Relaxed structures from a DFT study of these cases:
- an O vacancy with added N near the interface of amorphous HfO2 on amorphous InGaZn4O7
- an O vacancy near the interface of amorphous HfO2 on amorphous InGaZn4O7

They can include metastable forms and reference structures, such as a clean host or a free molecule. Learned potentials proposed many of the starting structures, and made any amorphous part.

A periodic cell (Ga11Hf40In11NO156Zn44, charge +1), relaxed in r2SCAN:
263
Lattice="11 0 0 0 11 0 0 0 26.5684" pbc="T T T"
O 4.405 8.611 0.127
O 10.949 7.12 0.558
O 2.959 6.473 0.658
In 1.462 2.537 0.838
O 6.777 8.974 0.915
O 9.717 9.499 0.882
Zn 0.144 10.799 1.044
Zn 7.33 7.113 1.111
O 6.168 5.553 1.315
Zn 5.891 1.808 1.443
Zn 2.867 8.371 1.429
O 1.875 9.978 1.399
O 1.29 4.493 1.484
O 5.178 10.988 1.508
In 7.987 10.521 1.583
O 10.841 1.588 2.009
Zn 4.415 6.002 1.974
Zn 3.325 0.077 2.107
Zn 10.153 7.926 2.181
O 7.783 1.456 2.297
O 2.613 1.866 2.465
Zn 5.531 9.158 2.492
O 5.368 3.261 2.583
O 8.876 4.136 2.68
Zn 6.903 4.372 2.703
Ga 9.282 2.374 2.762
O 8.407 7.265 2.789
O 4.245 7.805 2.867
Zn 1.458 5.185 3.233
O 3.437 5.434 3.63
O 7.038 9.97 3.577
Zn 0.967 1.848 3.692
In 3.713 3.215 3.747
O 0.088 6.504 3.658
O 10.241 9.177 3.917
O 3.98 10.576 3.966
In 9.015 5.717 4.125
Zn 5.771 0.232 4.383
Zn 8.182 8.682 4.434
O 9.937 1.884 4.502
O 1.699 3.523 4.454
O 7.058 4.894 4.631
Ga 3.628 7.078 4.579
O 2.172 8.35 4.551
Zn 10.105 10.949 4.701
Ga 0.385 7.952 4.768
O 5.017 2.052 5.03
O 1.258 0.308 5.055
Ga 2.72 10.039 5.117
Zn 6.339 3.369 5.476
O 8.228 7.212 5.681
O 5.011 7.392 5.757
Zn 1 4.69 5.921
O 10.003 4.966 5.87
Zn 9.52 3.07 6.084
Zn 6.492 6.145 6.108
O 8.866 10.43 6.105
O 2.316 6.088 6.293
O 5.989 10.832 6.397
Ga 1.166 1.37 6.595
O 0.052 7.931 6.571
O 7.735 2.445 6.73
Zn 4.672 1.303 6.77
Zn 5.333 8.99 6.793
O 3.272 9.521 6.837
Ga 7.658 0.533 6.94
O 0.407 2.986 6.922
O 5.316 4.508 6.88
In 9.409 6.575 7.331
Zn 10.155 9.561 7.324
O 2.833 1.172 7.374
Zn 3.677 5.313 7.457
Zn 1.931 7.628 7.556
O 0.139 0.257 7.667
O 7.554 5.588 8.025
In 6.553 3.697 8.434
Ga 2.604 10.468 8.371
O 5.227 2.035 8.498
O 6.303 8.364 8.479
Zn 0.587 3.875 8.708
O 10.62 5.554 8.727
O 9.376 8.405 8.732
O 7.685 0.323 8.754
O 1.473 9.062 8.843
O 2.55 4.149 8.866
O 3.459 6.89 8.858
Zn 3.295 2.375 9.146
Ga 0.154 0.917 9.39
Zn 4.535 8.367 9.505
O 4.152 10.272 9.517
Zn 5.704 0.593 9.681
In 6.665 6.53 9.691
O 1.967 0.778 9.771
O 10.613 2.584 9.805
In 7.733 9.416 9.787
O 5.311 4.931 10.067
In 10.923 8.92 10.282
O 10.046 10.856 10.349
Zn 8.248 1.385 10.446
O 7.325 3.133 10.432
In 3.225 5.479 10.433
Ga 10.223 5.893 10.46
O 8.375 6.127 10.907
O 4.036 2.107 10.976
O 5.845 8.1 11.025
O 0.5 7.073 11.052
O 6.894 10.98 11.107
In 3.15 10.925 11.335
Zn 5.528 3.364 11.373
O 8.919 8.846 11.486
Zn 8.374 4.262 11.665
O 10.376 4.526 11.712
Zn 10.776 2.604 11.768
O 1.465 9.734 11.879
O 2.247 4.556 12.082
O 3.626 6.833 12.106
Zn 1.994 7.913 12.153
Zn 9.396 10.605 12.238
O 9.094 1.582 12.313
Zn 2.749 2.644 12.354
Zn 8.338 7.385 12.576
Ga 5.138 7.693 12.701
O 1.048 1.77 12.944
N 4.391 10.774 13.023
Zn 6.353 10.848 12.976
Zn 0.523 5.421 13.058
O 5.158 4.034 13.185
O 3.811 1.105 13.468
O 6.626 6.915 13.452
O 8.228 4.096 13.596
Zn 3.448 5.068 13.621
Zn 1.036 10.827 13.701
O 1.358 7.095 13.771
O 6.6 1.671 13.868
Ga 8.343 2.27 13.912
O 9.563 6.633 13.909
O 10.209 9.951 13.866
Zn 6.528 5.011 14.065
O 7.215 9.565 14.222
O 2.994 3.16 14.383
Zn 10.726 8.111 14.351
O 4.548 8.171 14.479
O 10.958 4.232 14.628
Hf 4.899 2.32 14.756
O 2.181 9.698 14.889
Zn 4.125 10.17 14.908
Hf 1.175 2.667 14.981
O 9.373 1.498 15.225
Hf 9.313 5.215 15.37
O 3.115 5.744 15.439
Hf 2.521 7.674 15.405
Hf 8.761 10.318 15.371
Hf 6.573 7.83 15.523
O 1.019 0.834 15.592
O 7.316 5.879 15.671
O 4.748 0.733 16.052
O 5.134 3.849 16.073
O 8.46 8.344 16.14
O 8.211 3.716 16.242
O 0.653 7.835 16.166
O 7.531 0.457 16.519
O 10.294 9.934 16.584
O 1.851 3.311 16.797
O 5.782 9.16 16.866
Hf 1.333 10.282 16.887
O 5.409 6.625 16.985
O 9.821 6 17.148
O 2.939 8.79 17.129
Hf 3.388 4.654 17.165
Hf 8.737 2.036 17.274
Hf 6.64 4.727 17.423
Hf 10.127 8.005 17.505
Hf 5.861 0.102 17.676
O 1.987 0.7 18.081
O 10.251 3.489 18.099
Hf 4.485 7.933 18.175
O 10.208 0.988 18.269
O 2.988 6.272 18.312
O 7.267 2.907 18.372
Hf 0.93 2.303 18.512
O 4.904 4.305 18.522
O 0.372 9.368 18.644
O 7.701 5.849 18.775
O 8.755 8.68 18.913
O 7.55 0.363 18.971
O 4.802 9.873 18.966
O 5.093 1.498 19.19
O 2.339 3.828 19.187
Hf 9.589 5.112 19.21
O 0.269 6.825 19.299
Hf 9.379 10.609 19.589
O 5.636 7.421 19.823
Hf 4.2 3.235 20.1
Hf 1.838 5.673 20.111
Hf 7.671 7.68 20.297
Hf 7.237 2.015 20.36
O 8.67 3.662 20.422
Hf 1.09 8.784 20.399
O 0.67 1.996 20.508
O 2.747 7.564 20.64
O 2.415 10.315 20.569
Hf 4.374 10.972 20.554
O 10.98 4.666 20.738
O 9.022 1.145 20.842
O 9.003 6.412 20.954
O 5.902 3.43 21.114
O 10.896 10.351 21.058
O 3.362 1.669 21.196
O 3.562 4.982 21.204
O 8.365 9.526 21.278
O 6.184 0.514 21.41
Hf 10.067 2.755 21.57
Hf 4.701 7.377 21.673
Hf 1.608 0.722 21.864
O 4.721 9.446 21.885
O 10.974 7.986 22.065
O 6.723 7.988 22.154
O 1.407 5.929 22.326
Hf 10.212 5.91 22.509
O 5.759 5.886 22.631
O 7.83 2.521 22.661
Hf 6.606 10.039 22.714
O 10.85 1.156 22.942
O 1.722 3.22 22.928
Hf 9.906 9.866 22.86
Hf 6.546 4.072 22.991
O 1.639 9.724 23.021
O 10.306 3.948 23.211
Hf 2.938 4.65 23.152
O 3.587 7.297 23.369
O 8.281 5.483 23.458
Hf 1.558 7.707 23.469
O 4.625 3.481 23.632
O 8.297 10.882 23.553
O 2.37 0.985 23.806
O 8.859 8.253 23.772
Hf 7.117 7.081 24.098
O 5.734 0.591 24.221
Hf 0.543 2.46 24.495
O 10.964 6.722 24.485
O 6.073 8.892 24.498
Hf 7.761 1.501 24.651
O 10.78 9.688 24.756
Hf 4.074 1.882 24.86
Zn 9.146 4.134 24.917
O 2.457 5.68 24.854
O 7.191 3.572 24.979
Hf 1.851 10.425 25.039
O 9.551 2.093 25.102
O 5.609 6.104 25.245
O 2.147 8.399 25.295
Hf 3.922 7.151 25.474
O 2.406 2.927 25.573
Hf 9.853 8.106 25.653
O 3.679 0.029 25.773
O 10.995 4.102 25.751
O 8.186 7.018 25.916
O 0.821 0.897 26.053
Hf 5.574 10.181 26.058
O 7.304 0.374 26.301
Zn 5.917 4.399 26.273
O 5.119 2.602 26.382
Hf 1.095 5.653 26.409

A periodic cell (Ga11Hf40In11NO156Zn44, charge +1), relaxed in r2SCAN:
263
Lattice="11 0 0 0 11 0 0 0 26.5684" pbc="T T T"
O 4.378 8.597 0.12
O 2.95 6.446 0.625
O 10.96 7.091 0.55
In 1.516 2.471 0.836
O 6.765 8.944 0.901
O 9.715 9.467 0.889
Zn 0.162 10.758 1.03
Zn 7.328 7.08 1.098
O 6.166 5.516 1.322
Zn 5.893 1.76 1.423
O 1.315 4.439 1.446
Zn 2.834 8.338 1.408
O 5.156 10.945 1.542
O 1.833 9.921 1.552
In 7.983 10.484 1.575
Zn 4.406 5.978 1.941
O 10.878 1.542 2.009
Zn 10.176 7.898 2.176
Zn 3.316 10.998 2.189
O 7.8 1.403 2.32
O 2.635 1.811 2.48
Zn 5.531 9.106 2.487
O 5.421 3.183 2.623
O 8.914 4.083 2.638
Ga 9.312 2.318 2.746
Zn 6.938 4.321 2.672
O 8.427 7.207 2.764
O 4.225 7.77 2.84
Zn 1.461 5.121 3.205
O 3.444 5.38 3.593
O 0.116 6.464 3.643
O 7.042 9.907 3.577
Zn 0.986 1.776 3.719
In 3.732 3.171 3.74
O 10.246 9.12 3.928
O 3.986 10.513 4.045
In 9.061 5.648 4.09
Zn 5.785 0.192 4.374
O 1.711 3.474 4.428
Zn 8.192 8.596 4.388
O 9.953 1.823 4.494
Ga 3.635 7.021 4.544
O 7.116 4.805 4.609
O 2.193 8.296 4.605
Zn 10.11 10.89 4.706
Ga 0.402 7.903 4.77
O 5.002 1.993 5.048
O 1.263 0.238 5.12
Ga 2.731 9.975 5.206
Zn 6.354 3.291 5.426
O 8.281 7.137 5.643
O 5.051 7.315 5.678
O 10.05 4.885 5.836
Zn 1.036 4.6 5.915
Zn 6.533 6.072 6.047
Zn 9.546 2.997 6.08
O 8.91 10.389 6.146
O 2.335 6.006 6.285
O 6.004 10.79 6.387
O 0.088 7.884 6.583
Ga 1.17 1.256 6.687
O 7.754 2.357 6.742
Zn 5.375 8.931 6.671
Zn 4.649 1.231 6.78
O 5.354 4.428 6.846
O 0.428 2.898 6.931
O 3.291 9.423 6.928
Ga 7.669 0.451 6.966
In 9.482 6.491 7.281
Zn 3.703 5.203 7.408
Zn 10.177 9.505 7.357
O 2.842 1.047 7.456
Zn 1.979 7.579 7.546
O 0.155 0.18 7.792
O 7.658 5.417 7.897
O 6.352 8.266 8.274
In 6.589 3.549 8.37
O 5.224 1.932 8.524
Ga 2.653 10.368 8.533
Zn 0.639 3.793 8.71
O 10.66 5.467 8.715
O 9.373 8.315 8.734
O 7.666 0.212 8.793
O 2.607 4.033 8.843
O 3.504 6.794 8.799
O 1.5 8.954 8.925
Zn 3.301 2.249 9.235
Zn 4.622 8.273 9.312
Ga 0.262 0.839 9.523
In 6.748 6.361 9.481
Zn 5.723 0.482 9.678
O 4.211 10.143 9.67
In 7.682 9.275 9.765
O 2.066 0.67 9.909
O 10.77 2.529 9.902
O 5.355 4.82 9.965
In 10.876 8.852 10.285
O 7.371 3.053 10.387
In 3.286 5.38 10.367
Ga 10.235 5.813 10.438
O 10.083 10.801 10.428
Zn 8.228 1.283 10.467
O 6.104 7.902 10.739
O 8.381 6.041 10.849
O 0.49 7.022 11.048
O 4.065 2.024 11.077
O 6.851 10.88 11.179
Zn 5.576 3.3 11.309
O 8.88 8.777 11.486
In 3.379 10.884 11.634
Zn 8.365 4.207 11.663
O 10.37 4.505 11.752
Zn 10.782 2.594 11.861
O 2.255 4.541 12.038
O 3.708 6.779 12
Zn 2.096 7.914 11.987
O 1.575 9.769 11.956
Zn 9.239 10.543 12.244
O 9.08 1.559 12.296
Ga 5.237 7.771 12.34
Zn 2.743 2.634 12.451
Zn 8.226 7.284 12.506
N 4.657 9.467 12.862
Zn 0.58 5.507 12.974
O 5.172 4.03 13.074
Zn 6.265 10.683 13.066
O 1.001 1.839 13.187
O 3.757 1.003 13.519
Zn 3.513 5.204 13.494
O 6.436 7.015 13.518
Zn 0.91 10.874 13.516
O 8.148 4.077 13.589
O 1.337 7.259 13.633
O 6.545 1.566 13.791
O 9.477 6.667 13.845
Ga 8.269 2.239 13.863
O 10.162 9.988 13.861
Zn 6.439 5.043 14.142
O 4.185 9.017 14.244
Zn 10.643 8.128 14.256
O 7.281 9.571 14.342
O 3.021 3.333 14.408
Hf 4.889 2.403 14.627
O 0.028 4.399 14.628
Hf 1.208 2.897 15.117
O 1.859 10.18 15.083
Zn 3.74 10.769 15.079
O 9.313 1.478 15.165
O 3.274 6.145 15.23
Hf 2.434 7.996 15.246
Hf 9.311 5.287 15.344
Hf 8.826 10.357 15.454
Hf 6.709 7.926 15.569
O 7.353 5.95 15.679
O 5.299 4.027 15.836
O 0.619 7.808 16.032
O 4.771 1.017 16.161
O 8.28 3.757 16.206
O 8.542 8.348 16.206
O 0.755 1.455 16.357
O 7.609 0.464 16.634
O 10.341 9.974 16.686
O 2.019 3.717 16.829
O 5.345 6.664 16.93
O 5.835 9.205 16.897
Hf 3.57 5.027 16.959
O 2.961 8.94 16.999
O 9.811 6.018 17.124
Hf 1.292 10.515 17.101
Hf 8.863 2.093 17.227
Hf 6.703 4.704 17.386
Hf 10.27 7.975 17.557
Hf 5.882 0.18 17.714
O 10.274 3.524 18.082
Hf 4.471 8.039 18.124
O 2.166 0.788 18.337
O 7.308 2.855 18.295
O 3.021 6.396 18.317
O 10.175 0.971 18.38
Hf 1.014 2.41 18.418
O 4.899 4.306 18.363
O 0.637 9.253 18.647
O 7.68 5.858 18.732
O 4.713 9.974 18.935
O 8.874 8.668 18.955
O 7.418 0.273 19.107
O 5.141 1.578 19.228
Hf 9.575 5.146 19.192
O 0.193 6.716 19.197
O 2.255 3.86 19.347
Hf 9.276 10.647 19.644
O 5.61 7.495 19.785
Hf 4.18 3.321 20.023
Hf 1.771 5.695 20.139
Hf 7.653 7.72 20.284
Hf 7.175 2.044 20.36
O 8.632 3.666 20.382
O 0.585 2.064 20.464
Hf 1.137 8.914 20.532
Hf 4.365 0.056 20.566
O 2.68 7.587 20.725
O 2.418 10.424 20.696
O 10.9 4.719 20.779
O 8.933 1.166 20.9
O 8.927 6.412 20.949
O 5.878 3.506 21.083
O 10.823 10.393 21.053
O 3.366 1.79 21.151
O 3.576 5.056 21.21
O 8.299 9.536 21.304
O 6.128 0.584 21.49
Hf 10.004 2.78 21.555
Hf 4.678 7.362 21.655
Hf 1.585 0.919 21.833
O 4.728 9.456 21.827
O 10.942 7.936 22.039
O 6.697 7.971 22.151
O 1.386 5.876 22.328
Hf 10.151 5.917 22.503
O 7.788 2.549 22.677
O 5.723 5.897 22.662
Hf 6.58 10.031 22.7
O 1.677 3.13 22.878
Hf 9.907 9.864 22.886
O 10.831 1.17 22.966
Hf 6.494 4.077 22.993
O 1.49 9.663 22.983
Hf 2.892 4.584 23.12
O 10.27 3.944 23.224
O 3.592 7.359 23.37
O 8.243 5.477 23.458
Hf 1.546 7.652 23.452
O 4.586 3.458 23.627
O 8.277 10.877 23.566
O 2.461 0.91 23.733
O 8.856 8.235 23.767
Hf 7.09 7.084 24.096
O 5.699 0.593 24.26
Hf 0.451 2.484 24.517
O 10.954 6.711 24.481
O 6.061 8.902 24.497
Hf 7.722 1.494 24.65
O 2.443 5.672 24.801
O 10.728 9.713 24.795
Hf 4.05 1.849 24.861
Zn 9.079 4.154 24.922
O 7.141 3.562 24.992
Hf 1.817 10.414 24.955
O 9.501 2.091 25.141
O 5.598 6.107 25.264
O 2.118 8.405 25.275
O 2.343 2.926 25.518
Hf 3.908 7.148 25.451
O 10.924 4.125 25.742
Hf 9.849 8.085 25.654
O 3.625 0.012 25.802
O 8.183 6.997 25.908
O 0.82 0.875 26.031
Hf 5.534 10.174 26.07
O 7.252 0.391 26.33
Zn 5.875 4.38 26.279
O 5.043 2.6 26.415
Hf 1.089 5.62 26.387

A periodic cell (Ga11Hf40In11NO156Zn44, charge +1), relaxed in r2SCAN:
263
Lattice="11 0 0 0 11 0 0 0 26.5684" pbc="T T T"
O 4.41 8.622 0.098
O 2.967 6.475 0.638
O 10.951 7.133 0.563
In 1.462 2.557 0.841
O 6.778 8.988 0.912
O 9.712 9.512 0.887
Zn 0.13 10.821 1.043
Zn 7.333 7.128 1.123
O 6.174 5.566 1.318
O 1.885 10.003 1.313
Zn 5.895 1.825 1.446
Zn 2.873 8.388 1.398
O 5.185 0.003 1.505
O 1.289 4.513 1.482
In 7.983 10.534 1.593
O 10.838 1.603 2.015
Zn 4.412 6.002 1.958
Zn 3.324 0.093 2.08
Zn 10.148 7.932 2.189
O 7.781 1.468 2.31
O 2.613 1.879 2.463
Zn 5.536 9.174 2.494
O 5.366 3.277 2.586
O 8.872 4.148 2.7
Zn 6.901 4.389 2.716
Ga 9.279 2.385 2.779
O 8.403 7.279 2.801
O 4.244 7.82 2.829
Zn 1.451 5.192 3.239
O 3.433 5.449 3.62
O 7.033 9.98 3.584
Zn 0.969 1.863 3.693
O 0.081 6.502 3.667
In 3.711 3.229 3.752
O 10.261 9.179 3.906
O 3.97 10.583 3.94
In 9.009 5.732 4.144
Zn 5.754 0.253 4.374
O 9.942 1.89 4.514
O 1.698 3.535 4.456
Ga 3.651 7.102 4.539
O 2.177 8.347 4.524
Zn 8.191 8.713 4.471
O 7.049 4.911 4.644
Zn 10.133 10.951 4.693
Ga 0.392 7.95 4.771
O 1.256 0.313 5.044
O 5.008 2.073 5.037
Ga 2.717 10.041 5.099
Zn 6.34 3.383 5.486
O 8.242 7.218 5.696
O 5.027 7.401 5.716
Zn 0.998 4.696 5.938
O 10.001 4.968 5.886
Zn 9.526 3.074 6.101
Zn 6.497 6.161 6.132
O 8.869 10.398 6.065
O 2.307 6.076 6.339
O 5.979 10.857 6.378
Ga 1.169 1.376 6.59
O 0.065 7.94 6.572
O 7.733 2.438 6.724
Zn 4.681 1.337 6.79
Zn 5.346 8.998 6.765
O 3.267 9.499 6.805
Ga 7.669 0.517 6.897
O 0.421 2.995 6.939
O 5.314 4.505 6.905
O 2.838 1.162 7.346
In 9.423 6.576 7.35
Zn 10.16 9.565 7.326
Zn 3.675 5.307 7.487
Zn 1.954 7.651 7.553
O 0.122 0.273 7.653
O 7.564 5.572 8.037
Ga 2.646 10.474 8.342
In 6.555 3.687 8.449
O 6.344 8.351 8.383
O 5.206 2.037 8.556
O 7.722 0.287 8.701
Zn 0.599 3.879 8.734
O 9.409 8.398 8.739
O 10.629 5.555 8.755
O 1.495 9.092 8.84
O 3.5 6.909 8.861
O 2.564 4.142 8.958
Zn 3.32 2.37 9.229
Ga 0.193 0.914 9.381
O 4.201 10.296 9.433
Zn 4.615 8.395 9.463
Zn 5.791 0.522 9.611
In 6.676 6.499 9.704
O 2.009 0.809 9.757
O 10.592 2.566 9.798
In 7.738 9.363 9.782
O 5.313 4.892 10.101
In 10.957 8.919 10.292
Zn 8.339 1.389 10.375
O 7.348 3.115 10.426
O 10.101 10.857 10.359
In 3.262 5.551 10.461
Ga 10.254 5.911 10.493
O 8.402 6.119 10.93
O 5.961 8.081 10.931
O 7.023 0.011 11.048
O 4.038 2.029 11.142
O 0.559 7.079 11.059
In 3.192 10.935 11.326
Zn 5.562 3.329 11.403
O 8.954 8.839 11.493
Zn 8.413 4.247 11.641
O 10.422 4.52 11.722
Zn 10.768 2.586 11.766
O 1.507 9.756 11.902
O 2.292 4.623 12.142
O 3.705 6.905 12.157
Zn 2.029 7.933 12.211
Zn 9.419 10.605 12.237
O 9.107 1.584 12.31
Zn 2.686 2.727 12.316
N 4.701 10.046 12.484
Zn 8.269 7.411 12.583
Ga 5.064 8.12 12.703
O 1.062 1.729 12.904
Zn 6.469 10.795 12.893
Zn 0.551 5.416 13.095
O 5.145 4.025 13.208
O 6.499 7.081 13.446
O 4.029 0.011 13.517
Zn 3.589 5.261 13.525
O 8.188 4.088 13.568
Zn 1.064 10.749 13.697
O 6.569 1.613 13.78
O 1.365 7.095 13.814
Ga 8.31 2.255 13.883
Zn 6.508 5.125 13.949
O 9.537 6.633 13.893
O 10.192 9.935 13.888
O 3.074 2.688 14.28
O 7.187 9.591 14.279
Zn 10.718 8.093 14.381
O 10.966 4.184 14.617
O 4.449 8.183 14.709
Hf 4.942 2.268 14.797
Hf 1.183 2.587 14.95
O 2.082 9.624 14.983
O 9.33 1.494 15.211
Hf 9.294 5.184 15.319
Zn 4.058 10.106 15.251
O 3.103 5.635 15.374
Hf 8.743 10.312 15.388
Hf 2.506 7.599 15.501
Hf 6.525 7.829 15.526
O 0.941 0.801 15.598
O 7.279 5.87 15.609
O 5.156 3.767 16.058
O 4.733 0.78 16.163
O 8.189 3.709 16.23
O 0.619 7.795 16.227
O 8.42 8.328 16.156
O 7.519 0.47 16.54
O 10.244 9.902 16.633
O 1.903 3.256 16.729
O 5.76 9.175 16.91
Hf 1.269 10.242 16.915
O 5.416 6.61 17.017
Hf 3.395 4.62 17.147
O 9.766 5.965 17.1
O 2.924 8.824 17.195
Hf 8.736 2.042 17.276
Hf 6.656 4.746 17.409
Hf 10.067 7.961 17.514
Hf 5.885 0.112 17.739
O 1.977 0.675 18.073
O 10.271 3.482 18.081
O 2.948 6.277 18.209
Hf 4.489 7.948 18.198
O 10.217 0.982 18.266
O 7.292 2.931 18.389
Hf 0.944 2.287 18.49
O 4.915 4.305 18.499
O 0.335 9.331 18.694
O 7.713 5.861 18.771
O 8.723 8.695 18.926
O 7.571 0.386 18.998
O 4.824 9.876 19.023
O 2.351 3.837 19.129
O 5.114 1.508 19.219
Hf 9.606 5.106 19.189
O 0.21 6.736 19.225
Hf 9.394 10.61 19.601
O 5.639 7.409 19.831
Hf 4.213 3.251 20.095
Hf 1.823 5.678 20.063
Hf 7.675 7.671 20.301
Hf 7.262 2.041 20.387
O 8.693 3.675 20.44
Hf 1.124 8.835 20.431
O 0.703 2.001 20.491
O 2.764 7.564 20.565
O 2.437 10.345 20.597
Hf 4.4 10.998 20.593
O 0.005 4.655 20.728
O 9.05 1.164 20.851
O 9.016 6.411 20.95
O 5.908 3.464 21.108
O 10.916 10.386 21.076
O 3.38 1.699 21.213
O 3.533 4.971 21.181
O 8.386 9.537 21.297
O 6.211 0.527 21.43
Hf 10.11 2.771 21.558
Hf 4.706 7.403 21.678
Hf 1.623 0.755 21.889
O 4.738 9.463 21.91
O 10.984 8.005 22.057
O 6.733 7.993 22.153
O 1.407 5.953 22.307
Hf 10.216 5.917 22.502
O 5.737 5.904 22.627
O 7.798 2.53 22.665
Hf 6.642 10.04 22.718
O 10.856 1.175 22.948
O 1.701 3.209 22.909
Hf 9.922 9.89 22.871
Hf 6.535 4.093 22.996
O 1.641 9.735 23.036
Hf 2.914 4.649 23.13
O 10.3 3.966 23.208
O 3.575 7.331 23.36
O 8.274 5.501 23.452
Hf 1.546 7.715 23.486
O 4.611 3.499 23.627
O 8.312 10.906 23.565
O 2.377 0.993 23.827
O 8.861 8.278 23.782
Hf 7.125 7.096 24.109
O 5.737 0.612 24.234
Hf 0.533 2.472 24.508
O 10.951 6.732 24.485
O 6.095 8.912 24.496
Hf 7.754 1.523 24.652
O 2.443 5.697 24.826
O 10.786 9.703 24.772
Hf 4.076 1.901 24.867
Zn 9.142 4.155 24.914
O 7.189 3.594 24.982
O 9.546 2.115 25.103
Hf 1.859 10.434 25.072
O 5.613 6.116 25.241
O 2.136 8.4 25.31
Hf 3.923 7.156 25.458
O 2.402 2.953 25.57
O 10.989 4.122 25.749
Hf 9.851 8.124 25.664
O 3.688 0.052 25.787
O 8.188 7.028 25.923
O 0.815 0.921 26.056
Hf 5.583 10.2 26.056
O 7.31 0.394 26.309
Zn 5.923 4.416 26.281
O 5.118 2.625 26.389
Hf 1.096 5.669 26.404
